Relaxed surfaces of Pd3S8 (R-3)

Miller indices refer to the conventional cell with roughly a = 8.5 Å, c = 9.9 Å. A slab's termination, or an adsorbate's site, needn't be the most stable one. Unless it was free, the lattice is the bulk crystal's, which may come from another functional.

A (10-11) slab (6 Pd and 16 S atoms), relaxed in RPBE with the first 11 atoms held:
22
Lattice="5.9853 0 0 -0.1577 5.9832 0 0 0 24.4673" pbc="T T F"
S 3.337 2.085 5.604
S 4.943 5.077 5.618
Pd 5.621 2.759 6.223
Pd 2.634 5.759 6.225
S 0.374 0.406 6.647
S 2.012 3.404 6.557
S 3.373 0.33 8.904
S 5.114 3.342 8.864
Pd 5.591 5.74 9.48
S 0.241 2.156 10.096
S 1.982 5.168 10.056
S 4.927 5.049 11.874
S 3.201 2.043 11.961
Pd 5.591 2.64 12.51
Pd 2.506 5.631 12.51
S 0.251 0.259 13.063
S 1.994 3.255 13.086
S 3.149 0.06 14.997
S 4.942 3.073 14.964
Pd 5.424 5.472 15.459
S 1.703 4.918 16.075
S -0.031 1.798 16.167

A (10-11) slab (6 Pd and 16 S atoms), relaxed in RPBE with the first 11 atoms held:
22
Lattice="5.9853 0 0 -0.1577 5.9832 0 0 0 24.4673" pbc="T T F"
S -0.021 1.828 5.833
S 1.717 4.945 5.927
Pd 5.434 5.502 6.538
S 3.158 0.089 7.007
S 4.946 3.098 7.036
S 0.253 0.26 8.897
S 1.991 3.269 8.94
Pd 5.591 2.668 9.496
Pd 2.52 5.659 9.496
S 3.206 2.067 10.053
S 4.944 5.076 10.096
S 0.247 2.234 11.958
S 2.033 5.248 11.99
Pd 5.588 5.809 12.464
S 3.476 0.376 13.087
S 5.208 3.502 13.161
S 1.846 3.154 17.644
S 0.285 0.174 17.652
Pd 5.527 2.476 18.121
Pd 2.455 5.467 18.12
S 3.222 1.796 18.598
S 4.783 4.777 18.591

A (10-11) slab with OH added as an adsorbate (1 H, 1 O, 12 Pd and 32 S atoms), relaxed in RPBE with the first 22 atoms held:
46
Lattice="5.8276 5.9832 0 -6.143 5.9832 0 0 0 24.4673" pbc="T T F"
S -1.042 5.077 5.618
S 4.943 5.077 5.618
S -2.806 8.068 5.604
S 3.18 8.068 5.604
Pd -0.364 2.759 6.223
Pd -3.352 5.759 6.225
Pd 2.634 5.759 6.225
Pd -0.522 8.743 6.223
S 0.374 0.406 6.647
S 2.012 3.404 6.557
S 0.217 6.389 6.647
S 1.855 9.387 6.557
S -0.871 3.342 8.864
S -2.77 6.313 8.904
S 3.215 6.313 8.904
S -1.029 9.325 8.864
Pd -0.394 5.74 9.48
Pd 5.591 5.74 9.48
S 0.241 2.156 10.096
S -4.004 5.168 10.056
S 1.982 5.168 10.056
S 0.083 8.139 10.096
S -1.049 5.04 11.859
S 4.919 5.056 11.867
S -2.955 8.016 11.954
S 3.042 8.018 11.958
Pd -0.389 2.643 12.512
Pd -3.516 5.604 12.482
Pd 2.512 5.629 12.509
Pd -0.565 8.614 12.492
S 0.089 6.236 13.049
S 1.995 3.252 13.088
S -5.892 6.239 13.051
S 1.8 9.216 13.061
S -1.025 3.124 14.944
S -2.926 5.985 14.934
S -1.19 9.122 14.936
S 3.007 6.064 14.988
Pd -0.504 5.504 15.461
Pd -0.738 11.495 15.48
S 1.733 4.945 16.089
S -0.12 1.84 16.211
S -0.226 7.82 16.184
S -4.255 5.39 16.406
H 1.438 9.148 16.495
O -3.866 3.889 16.949

A (10-11) slab with OH added as an adsorbate (1 H, 1 O, 12 Pd and 32 S atoms), relaxed in RPBE with the first 22 atoms held:
46
Lattice="5.8276 5.9832 0 -6.143 5.9832 0 0 0 24.4673" pbc="T T F"
S -1.042 5.077 5.618
S 4.943 5.077 5.618
S -2.806 8.068 5.604
S 3.18 8.068 5.604
Pd -0.364 2.759 6.223
Pd -3.352 5.759 6.225
Pd 2.634 5.759 6.225
Pd -0.522 8.743 6.223
S 0.374 0.406 6.647
S 2.012 3.404 6.557
S 0.217 6.389 6.647
S 1.855 9.387 6.557
S -0.871 3.342 8.864
S -2.77 6.313 8.904
S 3.215 6.313 8.904
S -1.029 9.325 8.864
Pd -0.394 5.74 9.48
Pd 5.591 5.74 9.48
S 0.241 2.156 10.096
S -4.004 5.168 10.056
S 1.982 5.168 10.056
S 0.083 8.139 10.096
S -1.076 5.059 11.874
S -1.203 11.018 11.856
S -2.949 8.018 11.962
S 3.027 8.011 11.95
Pd -0.407 2.627 12.496
Pd -3.482 5.617 12.513
Pd 2.462 5.627 12.484
Pd -0.556 8.62 12.513
S -5.893 6.223 13.049
S 1.958 3.247 13.058
S 0.074 6.248 13.06
S 1.827 9.226 13.083
S -0.979 3.074 14.952
S -3 6.01 15.002
S 3.09 6.058 15.005
S -1.235 9.112 14.954
Pd -0.623 5.502 15.476
Pd -0.674 11.464 15.481
S 0.094 1.812 16.121
S -4.26 4.864 16.089
S 1.723 5.172 16.298
S -0.469 7.779 16.284
H 1.472 7.039 17.388
O 1.824 6.147 17.636

A (10-11) slab with OH added as an adsorbate (1 H, 1 O, 12 Pd and 32 S atoms), relaxed in RPBE with the first 22 atoms held:
46
Lattice="5.8276 5.9832 0 -6.143 5.9832 0 0 0 24.4673" pbc="T T F"
S -0.021 1.828 5.833
S -0.179 7.812 5.833
S -4.269 4.945 5.927
S 1.717 4.945 5.927
Pd -0.551 5.502 6.538
Pd -0.709 11.485 6.538
S -1.04 3.098 7.036
S -2.985 6.072 7.007
S 3 6.072 7.007
S -1.197 9.082 7.036
S 0.253 0.26 8.897
S 1.991 3.269 8.94
S 0.096 6.243 8.897
S 1.833 9.252 8.94
Pd -0.394 2.668 9.496
Pd -3.466 5.659 9.496
Pd 2.52 5.659 9.496
Pd -0.552 8.651 9.496
S -1.042 5.076 10.096
S 4.944 5.076 10.096
S -2.937 8.05 10.053
S 3.048 8.05 10.053
S 0.214 2.162 11.906
S -4.012 5.182 11.92
S 0.084 8.17 11.891
S 1.957 5.179 12.033
Pd 5.582 5.748 12.504
Pd -0.424 5.761 12.49
S -2.756 6.303 13.043
S -0.882 3.387 13.093
S -1.002 9.396 13.085
S 3.217 6.277 13.249
S 0.161 6.428 15.123
S 2.083 3.341 15.156
S -5.67 6.382 15.241
S 1.941 9.409 15.308
Pd -0.285 2.784 15.597
Pd 2.716 5.742 15.578
Pd -3.29 5.782 15.649
Pd -0.465 8.765 15.627
S -2.785 8.109 16.248
S -0.978 5.144 16.253
S 3.277 8.139 16.264
S -1.046 11.059 16.29
O 2.259 5.372 17.53
H 2.433 6.197 18.02

A (10-11) slab (12 Pd and 32 S atoms), relaxed in RPBE with the first 22 atoms held:
44
Lattice="5.8276 5.9832 0 -6.143 5.9832 0 0 0 24.4673" pbc="T T F"
S -1.042 5.077 5.618
S 4.943 5.077 5.618
S -2.806 8.068 5.604
S 3.18 8.068 5.604
Pd -0.364 2.759 6.223
Pd -3.352 5.759 6.225
Pd 2.634 5.759 6.225
Pd -0.522 8.743 6.223
S 0.374 0.406 6.647
S 2.012 3.404 6.557
S 0.217 6.389 6.647
S 1.855 9.387 6.557
S -0.871 3.342 8.864
S -2.77 6.313 8.904
S 3.215 6.313 8.904
S -1.029 9.325 8.864
Pd -0.394 5.74 9.48
Pd 5.591 5.74 9.48
S 0.241 2.156 10.096
S -4.004 5.168 10.056
S 1.982 5.168 10.056
S 0.083 8.139 10.096
S -1.058 5.046 11.875
S -1.217 11.03 11.873
S -2.943 8.02 11.964
S 3.04 8.019 11.966
Pd -0.398 2.637 12.511
Pd -3.481 5.627 12.515
Pd 2.503 5.63 12.514
Pd -0.556 8.622 12.512
S 1.989 3.253 13.088
S -5.897 6.232 13.07
S 0.087 6.231 13.072
S 1.832 9.236 13.092
S -1.045 3.069 14.963
S -2.995 6.04 15.003
S 2.989 6.036 15.008
S -1.203 9.052 14.966
Pd -0.565 5.471 15.455
Pd -0.723 11.456 15.456
S -4.281 4.913 16.075
S 1.701 4.907 16.075
S -0.023 1.799 16.157
S -0.173 7.782 16.153

A (10-11) slab with O2H added as an adsorbate (1 H, 2 O, 12 Pd and 32 S atoms), relaxed in RPBE with the first 22 atoms held:
47
Lattice="5.8276 5.9832 0 -6.143 5.9832 0 0 0 24.4673" pbc="T T F"
S -1.042 5.077 5.618
S 4.943 5.077 5.618
S -2.806 8.068 5.604
S 3.18 8.068 5.604
Pd -0.364 2.759 6.223
Pd -3.352 5.759 6.225
Pd 2.634 5.759 6.225
Pd -0.522 8.743 6.223
S 0.374 0.406 6.647
S 2.012 3.404 6.557
S 0.217 6.389 6.647
S 1.855 9.387 6.557
S -0.871 3.342 8.864
S -2.77 6.313 8.904
S 3.215 6.313 8.904
S -1.029 9.325 8.864
Pd -0.394 5.74 9.48
Pd 5.591 5.74 9.48
S 0.241 2.156 10.096
S -4.004 5.168 10.056
S 1.982 5.168 10.056
S 0.083 8.139 10.096
S -1.057 5.025 11.881
S -1.222 11.031 11.871
S -2.942 8.001 11.953
S 3.051 8.007 11.955
Pd -0.397 2.63 12.513
Pd -3.485 5.607 12.509
Pd 2.51 5.62 12.508
Pd -0.561 8.578 12.484
S 0.237 0.251 13.064
S 1.998 3.239 13.081
S 0.097 6.224 13.059
S 1.822 9.211 13.068
S -1.059 3.075 14.978
S -2.984 6.021 14.972
S 2.972 6.059 15
S -1.22 9.163 15.055
Pd -0.584 5.419 15.447
Pd -0.709 11.523 15.5
S 1.691 4.907 16.069
S -4.279 4.959 16.105
S -0.032 1.836 16.201
S -0.291 7.823 16.331
O -1.391 7.537 17.572
H -2.126 9.08 18.438
O -1.288 8.606 18.622

A (10-11) slab with O2H added as an adsorbate (1 H, 2 O, 12 Pd and 32 S atoms), relaxed in RPBE with the first 22 atoms held:
47
Lattice="5.8276 5.9832 0 -6.143 5.9832 0 0 0 24.4673" pbc="T T F"
S -1.042 5.077 5.618
S 4.943 5.077 5.618
S -2.806 8.068 5.604
S 3.18 8.068 5.604
Pd -0.364 2.759 6.223
Pd -3.352 5.759 6.225
Pd 2.634 5.759 6.225
Pd -0.522 8.743 6.223
S 0.374 0.406 6.647
S 2.012 3.404 6.557
S 0.217 6.389 6.647
S 1.855 9.387 6.557
S -0.871 3.342 8.864
S -2.77 6.313 8.904
S 3.215 6.313 8.904
S -1.029 9.325 8.864
Pd -0.394 5.74 9.48
Pd 5.591 5.74 9.48
S 0.241 2.156 10.096
S -4.004 5.168 10.056
S 1.982 5.168 10.056
S 0.083 8.139 10.096
S -1.047 5.035 11.865
S 4.919 5.05 11.878
S -2.955 8.006 11.963
S 3.043 8.017 11.968
Pd -0.401 2.64 12.516
Pd -3.515 5.631 12.485
Pd 2.509 5.624 12.518
Pd -0.566 8.604 12.504
S 1.987 3.249 13.088
S -5.893 6.236 13.061
S 0.098 6.219 13.057
S 1.803 9.237 13.057
S -1.059 3.084 14.95
S 3.011 6.02 15.025
S -1.169 9.028 14.958
S -2.892 6.068 15.12
Pd -0.516 5.451 15.486
Pd -0.763 11.449 15.482
S 1.741 4.867 16.092
S -0.092 7.773 16.136
S -0.112 1.795 16.181
S -4.238 4.932 16.207
O -4.405 5.73 17.687
H -2.746 6.16 18.548
O -3.294 5.349 18.613

A (10-11) slab with O2H added as an adsorbate (1 H, 2 O, 12 Pd and 32 S atoms), relaxed in RPBE with the first 22 atoms held:
47
Lattice="5.8276 5.9832 0 -6.143 5.9832 0 0 0 24.4673" pbc="T T F"
S -0.021 1.828 5.833
S -0.179 7.812 5.833
S -4.269 4.945 5.927
S 1.717 4.945 5.927
Pd -0.551 5.502 6.538
Pd -0.709 11.485 6.538
S -1.04 3.098 7.036
S -2.985 6.072 7.007
S 3 6.072 7.007
S -1.197 9.082 7.036
S 0.253 0.26 8.897
S 1.991 3.269 8.94
S 0.096 6.243 8.897
S 1.833 9.252 8.94
Pd -0.394 2.668 9.496
Pd -3.466 5.659 9.496
Pd 2.52 5.659 9.496
Pd -0.552 8.651 9.496
S -1.042 5.076 10.096
S 4.944 5.076 10.096
S -2.937 8.05 10.053
S 3.048 8.05 10.053
S -3.98 5.172 11.934
S 1.987 5.196 11.94
S 0.076 8.151 11.879
S 0.256 2.161 11.989
Pd 5.591 5.746 12.488
Pd -0.39 5.757 12.503
S 3.259 6.318 13.048
S -2.716 6.282 13.069
S -1.024 9.373 13.062
S -0.843 3.369 13.242
S -5.722 6.363 15.115
S 2.127 3.49 15.227
S 0.231 6.497 15.243
S 1.874 9.432 15.33
Pd -0.272 2.857 15.635
Pd -3.306 5.83 15.595
Pd 2.681 5.831 15.647
Pd -0.487 8.819 15.667
S -1.026 5.238 16.278
S 3.167 8.128 16.297
S -2.79 8.167 16.267
S -1.114 11.133 16.257
O 0.17 2.294 17.609
O -0.307 3.149 18.627
H -1.168 2.741 18.862
